Relaxed surfaces of Sb2Sr7Sn23O32 (P1)

Miller indices refer to the conventional cell with roughly a = 7.7 Å, b = 9.6 Å, c = 23.8 Å, alpha = 51.9°, beta = 89.9°, gamma = 112.4°. A slab's termination, or an adsorbate's site, needn't be the most stable one. Unless it was free, the lattice is the bulk crystal's, which may come from another functional.

A (100) slab (64 O, 4 Sb, 46 Sn and 14 Sr atoms), relaxed in r2SCAN with the first 43 atoms held:
128
Lattice="9.6001 0 0 -4.4812 18.6454 0 0 0 28.8535" pbc="T T F"
O 0.483 14.803 12.733
O 1.015 2.863 12.832
O 2.17 17.256 12.899
O 8.361 1.027 13.02
O 4.564 7.454 12.963
O -1.713 12.892 13.005
Sn 0.316 12.741 13.141
O 5.81 10.163 13.152
O 5.155 12.761 13.235
Sr -2.441 15.211 13.174
Sn 4.185 17.601 13.199
Sn 2.881 3.589 13.333
O 2.266 5.555 13.322
Sn 6.464 8.255 13.269
O 8.049 3.851 13.411
O 1.899 8.372 13.429
Sr 3.388 10.665 13.351
O -0.6 17.331 13.389
Sr 5.79 1.055 13.456
Sr -0.124 6.07 13.458
Sn 0.99 16.143 14.236
Sn -0.294 2.31 14.333
Sn 6.704 11.71 14.279
Sn 3.205 7.033 14.446
Sn 3.914 13.99 14.408
Sn 6.433 4.634 14.67
Sn 0.308 9.373 14.705
Sn -1.885 18.461 14.66
O 5.7 14.73 15.112
O 3.601 12.176 15.325
O 6.213 2.737 15.419
O 0.197 7.412 15.513
O 4.325 0.479 15.599
O 2.053 9.819 15.753
O -1.972 16.801 15.881
O 8.01 5.039 15.969
Sn 4.518 2.294 16.568
Sn -0.901 14.016 16.6
Sn -3.812 16.106 16.61
Sn 2.263 11.649 16.749
Sn -1.314 6.916 16.829
Sn 5.191 9.503 16.792
Sn 2.826 18.643 16.755
Sn 0.591 1.856 7.757
Sn 6.462 11.893 7.998
Sn 3.1 7.153 8.246
Sn 0.86 16.267 8.339
O -1.319 12.535 8.505
O 6.53 10.061 8.79
O 9.293 0.594 8.985
O 3.205 5.295 9.014
O 4.835 7.545 9.149
O 2.661 16.744 9.123
O 1.645 2.56 9.319
O 0.912 14.528 9.355
Sn 1.999 11.707 9.852
Sn 3.029 18.624 9.857
Sn -1.453 7.281 10.027
Sn -0.959 13.814 9.979
Sn -3.848 16.312 10.016
Sn 1.675 4.5 10.095
Sn 5.194 9.37 10.085
Sn 4.499 2.374 10.247
Sr 4.895 5.922 11.02
O 0.248 12.335 10.99
O 4.386 17.625 11.106
Sr 1.086 0.984 11.217
O 7.399 5.488 11.239
O 6.608 8.165 11.152
Sn 5.218 12.884 11.15
Sr 2.487 15.183 11.186
O 3.284 3.806 11.287
O 1.582 10.092 11.293
Sb -0.545 10.2 11.284
O 3.135 12.703 11.276
Sn -0.514 17.52 11.271
Sb 7.765 3.58 11.427
Sn 1.919 8.037 11.364
O -2.529 17.232 11.371
O 5.119 14.945 11.458
O 3.791 0.928 11.57
O -0.125 7.737 11.61
O 5.906 3.048 11.761
Sn 1.564 4.784 16.877
Sr 7.942 3.278 17.748
Sr 2.051 8.153 17.696
O -2.665 14.701 17.742
O 6.019 1.406 17.803
Sr -0.469 17.413 17.839
Sn 1.155 1.159 17.869
O 3.655 10.487 17.9
O -1.338 12.377 17.935
O 8.725 0.832 18.026
O 0.294 6.135 17.982
O 0.209 14.971 18.032
O 0.908 3.252 18.096
O 4.604 7.864 18.097
Sn -0.883 10.306 18.059
Sn 2.33 15.171 18.061
Sb 4.888 5.91 18.168
Sb 6.15 12.43 18.158
O 2.235 17.289 18.216
O 6.601 10.146 18.265
O 2.982 5.424 18.391
O -2.579 17.11 19.44
O 3.914 0.659 19.594
O 7.812 4.807 19.628
Sr 4.338 17.615 19.698
O 1.819 9.288 19.789
Sn 5.829 1.275 19.915
Sr 2.709 3.298 19.855
Sr 0.31 13.076 19.875
Sn -2.717 15.014 19.905
O 4.85 15.251 19.942
O 1.195 1.181 19.966
O 5.203 3.268 19.96
Sr 6.389 8.449 20.036
Sn 3.516 10.461 20.04
Sn -0.055 5.844 20.077
O 5.308 6.182 20.068
O -0.71 10.696 20.064
O 2.657 12.29 20.115
O 2.04 14.971 20.094
O -0.881 7.734 20.226
Sn -2.002 18.498 20.881
Sn 6.328 4.643 21.063
Sn 3.536 14.001 21.097
Sn 0.286 9.265 21.174

A (001) slab (64 O, 4 Sb, 46 Sn and 14 Sr atoms), relaxed in r2SCAN with the first 66 atoms held:
128
Lattice="9.6001 0 0 -3.7695 14.1946 0 0 0 33.1791" pbc="T T F"
O 1.345 0.567 12.36
O 4.26 7.664 12.36
Sn 0.136 4.621 12.587
Sn 3.051 11.719 12.587
Sr 8.284 0.789 12.678
O 6.774 2.852 12.672
Sr 1.599 7.887 12.678
O 0.09 9.949 12.672
O 8.146 5.033 13.987
O 1.461 12.13 13.987
Sn 1.971 1.424 14.128
O 1.316 5.521 14.076
Sn 4.887 8.521 14.128
O 4.232 12.618 14.076
Sn 3.33 5.125 14.305
Sn 6.246 12.222 14.305
O 6.212 6.972 14.534
O -0.473 14.07 14.534
Sn 6.861 3.463 14.64
Sn 0.176 10.56 14.64
Sn -1.352 6.978 14.863
Sn 1.564 14.076 14.863
O 0.601 0.023 15.037
O 8.59 2.358 14.96
O 3.516 7.12 15.037
O 1.905 9.456 14.96
Sr 0.455 4.196 16.205
Sr 3.37 11.294 16.205
O 3.026 4.617 16.321
O 5.941 11.714 16.321
Sn 8.782 0.85 16.359
Sn 2.097 7.948 16.359
O -1.57 5.977 16.708
O 1.345 13.074 16.708
Sr 5.386 6.393 16.918
Sr -1.299 13.491 16.918
Sn 3.971 2.957 17.105
Sn 6.887 10.054 17.105
O 0.878 1.791 17.154
O 3.793 8.889 17.154
O 5.279 4.195 18.118
O -1.405 11.293 18.118
Sn -0.862 6.77 18.492
Sn 2.054 13.867 18.492
Sn 7.146 3.485 18.64
Sn 0.461 10.582 18.64
O 0.547 5.148 18.7
O 3.462 12.245 18.7
O 2.714 3.325 18.862
O 5.629 10.422 18.862
O 2.674 0.519 19.149
O 5.59 7.617 19.149
Sn 1.098 1.879 19.191
Sn 4.013 8.976 19.191
Sb 2.418 5.273 19.286
Sb 5.333 12.37 19.286
O 7.503 5.375 19.542
O 0.818 12.472 19.542
O 6.531 2.852 20.502
O -0.154 9.949 20.502
Sn 5.866 6.19 20.642
Sn -0.819 13.288 20.642
Sr 4.141 2.555 20.944
Sr -2.544 9.652 20.944
O 2.1 4.675 21.128
O 5.015 11.773 21.128
O 0.796 9.672 8.077
Sn -0.634 13.509 8.138
Sb -1.143 9.52 8.188
Sn 5.529 6.427 8.254
Sr 2.243 7.611 8.316
O -1.514 11.477 8.449
O 3.607 5.576 8.742
O 4.537 8.147 8.809
Sn 7.892 2.761 9.231
O -2.141 13.906 9.563
Sn 2.618 13.867 9.632
Sn -0.864 5.946 9.731
Sn -3.209 12.088 9.722
O 0.571 13.654 9.762
O 6.749 6.566 9.954
O 6.234 1.742 10.088
O -0.75 9.272 10.129
Sn 1.135 10.4 10.129
Sn 2.921 4.696 10.388
O 9.022 1.535 10.456
Sn 1.428 1.57 10.507
O 2.317 8.742 10.467
Sn 4.457 9.03 10.663
O 4.735 4.149 11.047
O -2.062 11.525 11.322
Sn 5.052 2.232 11.708
O -0.342 6.455 11.748
O 2.731 13.544 11.726
Sn -1.844 9.57 11.908
Sr -0.388 13.142 11.967
Sr 6.199 5.788 12.134
Sn 7.561 1.346 21.524
O 4.322 0.282 21.62
Sr -0.406 4.973 21.601
Sr 2.499 11.915 21.579
O 7.214 7.306 21.695
Sn 0.773 8.469 21.652
O -0.684 2.681 22.258
O 2.015 9.804 22.524
Sn 2.94 5.518 23.023
O -2.544 10.853 23.046
Sn 5.778 12.435 23.034
O 6.325 1.781 23.242
O 4.073 3.644 23.22
O -0.628 8.855 23.203
Sn 6.249 3.93 23.399
O 2.001 13.062 23.641
Sn 4.525 0.449 23.673
Sn 0.794 2.255 23.66
O 1.368 4.314 23.771
O -0.848 5.902 23.813
Sn 7.444 7.467 23.792
O 4.195 11.365 23.821
Sn -0.743 10.736 24.041
Sn 3.275 9.392 24.157
O -0.546 2.944 25.118
Sn 3.006 12.336 25.288
O 5.788 3.543 25.402
Sb 3.746 3.75 25.363
Sn 0.099 4.962 25.375
O 2.165 10.545 25.411
Sr 7.2 1.675 25.634
